Triclinic CsMgBeBr5 from first principles

CsMgBeBr5 was derived from CsBe2Cl5 (C2; itself a constructed crystal) by replacing 50% of the Be by Mg in an ordered pattern, then replacing Cl by Br.

HSE06: hybrid DFT (our DFT code), gave the structure
r2SCAN: meta-GGA DFT (our DFT code), relaxed for itself
PET-MAD-S 1.6: machine-learned potential, relaxed for itself

Computing times, on virtual CPUs of a shared AMD EPYC server
Method | k-points | One run
HSE06 (our DFT code) | 3×3×2 | 62 s on 1 CPU
r2SCAN (our DFT code) | 5×5×3 | 86 s on 1 CPU
MS2 (VASP) | 5×5×3 | not given
TASK (GPAW) | 5×5×3 | not given
DD-RSH-CAM (our DFT code) | 3×3×2 | 83 s on 1 CPU
HSE06+BSE (VASP) | 5×5×3 | not given
PET-MAD-S 1.6 | n/a | under 1 s on 1 CPU
One run is the wall time to compute the 8-atom cell from scratch, at fixed geometry with those k-points, plus any analysis of its bands, orbitals and charges, which differs between methods. One run of DD-RSH-CAM (our DFT code) leaves out the run for its permittivity. Semilocal runs correct the energies, forces and stresses of HSE06 (our DFT code) for a coarse k-mesh, and a single run's time leaves them out. The time of a method with +BSE in its name includes its semilocal bands and screening, but not the run whose gap it borrows.

The formation energy's elemental references include the Br2 molecule. The HSE06 k-mesh is coarse, which can put its gap about 0.05 eV off.

The crystal is triclinic (P1). Its primitive cell in JSON:
{"lattice_angstrom": [[5.7591, -3.0481, 0.0242], [5.7307, 2.9947, 0.0654], [-1.0595, 0.0625, 8.2157]], "species": ["Mg", "Be", "Br", "Br", "Br", "Br", "Br", "Cs"], "fractional": [[0.5194, 0.8083, 0.5842], [0.182, 0.487, 0.4033], [0.1113, 0.8621, 0.4752], [0.6615, 0.6659, 0.8611], [0.3554, 0.3307, 0.1816], [0.8063, 0.5552, 0.3608], [0.3887, 0.2616, 0.6178], [0.0044, 0.0001, 0.0161]]}

Property | HSE06 | r2SCAN | PET-MAD-S 1.6
Band gap (eV) | 5.58 | 5.08 | n/a
Formation energy (eV/atom) | −1.588 | −1.705 | −1.712
Volume per atom (Å³) | 35.68 | 33.57 | 33.25
Bulk modulus (GPa) | n/a | n/a | 9
Harmonic-mean electron mass (m_e) | n/a | 0.365 | n/a
Shear modulus (GPa) | n/a | n/a | 4

In HSE06 the gap is direct. The hybrid DD-RSH-CAM in our DFT code disagrees on the band gap, giving 7.57 eV. TASK in the program GPAW disagrees on the band gap, giving 7.48 eV. Excitons were added by the Bethe-Salpeter equation (HSE06+BSE, in VASP), on PBEsol bands moved rigidly to the gap of HSE06. In tests, such excitons' binding energies lay up to 35% above those of published calculations. The ions are held still. In a polar crystal their screening weakens the real binding, at times severalfold if it is well under 1 eV. The equation's k-mesh and limited bands can put its refractive index 5% off, or 10% near the absorption edge. HSE06's gap is often 1 to 3 eV too narrow in a wide-gap crystal, and about 1 eV in a thin film, which puts the excitons too low by as much, and an index up to 15% too high. In HSE06+BSE, the lowest direct exciton's binding energy is 0.80 eV, the lowest bright exciton's energy is 4.78 eV and the mean refractive index at 589 nm is 1.84. The binding energy counts from the smallest direct gap, and that exciton is bright.

At 0 K, HSE06 finds no imaginary vibration at the zone centre.